Relaxed crystal structures

MgW4O12 (P1), relaxed in r2SCAN+U:
{"group": "P1", "cell": {"a": 5.142, "b": 5.41, "c": 7.443, "alpha": 89.39, "beta": 89.9, "gamma": 90.19}, "sites": [["Mg", "1a", 0.004, -0.0034, 0.0026], ["W", "1a", 0.4913, 0.0405, 0.2688], ["W", "1a", 0.493, 0.0793, 0.757], ["W", "1a", 0.9778, 0.5308, 0.2635], ["W", "1a", 0.9873, 0.564, 0.7566], ["O", "1a", 0.0806, 0.5418, 0.5009], ["O", "1a", 0.1682, 0.2583, 0.1956], ["O", "1a", 0.1739, 0.2553, 0.8222], ["O", "1a", 0.2584, 0.7931, 0.2077], ["O", "1a", 0.2538, 0.7898, 0.8106], ["O", "1a", 0.3926, 0.0664, 0.5051], ["O", "1a", 0.6092, 0.0827, 0.0199], ["O", "1a", 0.6774, 0.3627, 0.3038], ["O", "1a", 0.6825, 0.3824, 0.7226], ["O", "1a", 0.7705, 0.8525, 0.3133], ["O", "1a", 0.7673, 0.8719, 0.7204], ["O", "1a", 0.8966, 0.6132, 0.0198]]}

HfW2O8 (C2/c), relaxed in r2SCAN+U:
{"group": "C2/c", "cell": {"a": 9.654, "b": 11.995, "c": 4.971, "beta": 90.65}, "sites": [["Hf", "4e", 0, 0.3305, 0.25], ["W", "8f", 0.2409, 0.0874, 0.2398], ["O", "8f", 0.3609, 0.9358, 0.4258], ["O", "8f", 0.1514, 0.9601, 0.0432], ["O", "8f", 0.3761, 0.1657, 0.4093], ["O", "8f", 0.1275, 0.1945, 0.1303]]}

SnW2O8 (C2/c), relaxed in r2SCAN+U:
{"group": "C2/c", "cell": {"a": 9.536, "b": 11.782, "c": 4.952, "beta": 91.39}, "sites": [["Sn", "4e", 0, 0.3296, 0.25], ["W", "8f", 0.2426, 0.0888, 0.2374], ["O", "8f", 0.3619, 0.939, 0.4213], ["O", "8f", 0.1504, 0.9595, 0.0357], ["O", "8f", 0.3771, 0.1722, 0.4077], ["O", "8f", 0.1258, 0.1965, 0.1204]]}

Sc2WO6 (P321), relaxed in HSE06:
{"group": "P321", "cell": {"a": 8.722, "c": 4.777}, "sites": [["W", "1a", 0, 0, 0], ["W", "2d", "1/3", "2/3", 0.5018], ["Sc", "3e", 0.3662, 0, 0], ["Sc", "3f", 0.7023, 0, 0.5], ["O", "6g", 0.1198, 0.9108, 0.7789], ["O", "6g", 0.4191, 0.5441, 0.7253], ["O", "6g", 0.2346, 0.7773, 0.2778]]}

Y2WO6 (P321), relaxed in HSE06:
{"group": "P321", "cell": {"a": 8.992, "c": 5.147}, "sites": [["W", "1a", 0, 0, 0], ["W", "2d", "1/3", "2/3", 0.4972], ["Y", "3e", 0.3817, 0, 0], ["Y", "3f", 0.7205, 0, 0.5], ["O", "6g", 0.1278, 0.9312, 0.7847], ["O", "6g", 0.4057, 0.54, 0.7104], ["O", "6g", 0.2385, 0.7727, 0.2829]]}

Y2WO6 (P212121), relaxed in HSE06:
{"group": "P2_12_12_1", "cell": {"a": 8.925, "b": 5.271, "c": 10.225}, "sites": [["W", "4a", 0.2664, 0.2713, 0.3831], ["Y", "4a", 0.8879, 0.3121, 0.3152], ["Y", "4a", 0.9226, 0.2421, 0.9543], ["O", "4a", 0.1059, 0.5231, 0.3422], ["O", "4a", 0.2248, 0.3915, 0.5566], ["O", "4a", 0.4114, 0.4935, 0.3482], ["O", "4a", 0.0788, 0.0358, 0.3873], ["O", "4a", 0.3737, 0.0136, 0.4657], ["O", "4a", 0.2738, 0.1387, 0.2106]]}

Nd2WO6 (P212121), relaxed in HSE06:
{"group": "P2_12_12_1", "cell": {"a": 9.195, "b": 5.435, "c": 10.597}, "sites": [["W", "4a", 0.2589, 0.269, 0.3844], ["Nd", "4a", 0.8822, 0.3044, 0.3133], ["Nd", "4a", 0.9267, 0.2426, 0.9514], ["O", "4a", 0.1018, 0.5143, 0.3461], ["O", "4a", 0.2164, 0.3809, 0.5523], ["O", "4a", 0.3984, 0.4907, 0.3519], ["O", "4a", 0.0811, 0.035, 0.3866], ["O", "4a", 0.366, 0.0203, 0.4612], ["O", "4a", 0.2694, 0.1531, 0.2146]]}

Nd2WO6 (P212121), relaxed in r2SCAN+U:
{"group": "P2_12_12_1", "cell": {"a": 9.191, "b": 5.451, "c": 10.611}, "sites": [["W", "4a", 0.2584, 0.2704, 0.3841], ["Nd", "4a", 0.8814, 0.304, 0.3129], ["Nd", "4a", 0.9279, 0.2437, 0.9503], ["O", "4a", 0.1007, 0.515, 0.3465], ["O", "4a", 0.2176, 0.3842, 0.5524], ["O", "4a", 0.3985, 0.4928, 0.3483], ["O", "4a", 0.0805, 0.0363, 0.3876], ["O", "4a", 0.3661, 0.0213, 0.4609], ["O", "4a", 0.2679, 0.1532, 0.2136]]}

Nd2WO6 (P212121), relaxed in r2SCAN+U:
{"group": "P2_12_12_1", "cell": {"a": 5.396, "b": 9.316, "c": 10.207}, "sites": [["Nd", "4a", 0.025, 0.1042, 0.4626], ["Nd", "4a", 0.0305, 0.2189, 0.869], ["W", "4a", 0.042, 0.4957, 0.3512], ["O", "4a", 0.0669, 0.8504, 0.0248], ["O", "4a", 0.1706, 0.9506, 0.2853], ["O", "4a", 0.1842, 0.636, 0.2409], ["O", "4a", 0.194, 0.6356, 0.8219], ["O", "4a", 0.2196, 0.1099, 0.0645], ["O", "4a", 0.2482, 0.4104, 0.9895]]}

Nd2WO6 (C2/c), relaxed in r2SCAN+U:
{"group": "C2/c", "cell": {"a": 16.698, "b": 11.423, "c": 5.547, "beta": 107.62}, "sites": [["Nd", "4e", 0, 0.3907, 0.25], ["Nd", "4e", 0, 0.8692, 0.25], ["Nd", "8f", 0.3256, 0.1154, 0.1146], ["W", "8f", 0.1523, 0.1469, 0.437], ["O", "8f", 0.2301, 0.054, 0.3611], ["O", "8f", 0.0782, 0.2594, 0.5794], ["O", "8f", 0.0808, 0.0363, 0.4795], ["O", "8f", 0.2302, 0.2033, 0.7259], ["O", "8f", 0.1052, 0.2196, 0.1324], ["O", "8f", 0.0926, 0.485, 0.0782]]}

Nd2WO6 (P2/c), relaxed in r2SCAN+U:
{"group": "P2/c", "cell": {"a": 7.838, "b": 5.521, "c": 11.706, "beta": 103.62}, "sites": [["Nd", "2e", 0, 0.7361, 0.25], ["Nd", "2f", 0.5, 0.6834, 0.25], ["Nd", "4g", 0.2012, 0.195, 0.0759], ["W", "4g", 0.2783, 0.2513, 0.3869], ["O", "4g", 0.1455, 0.5054, 0.4294], ["O", "4g", 0.5022, 0.3583, 0.3897], ["O", "4g", 0.2915, 0.996, 0.2755], ["O", "4g", 0.3606, 0.1536, 0.5427], ["O", "4g", 0.0672, 0.0393, 0.3963], ["O", "4g", 0.2201, 0.4597, 0.2344]]}
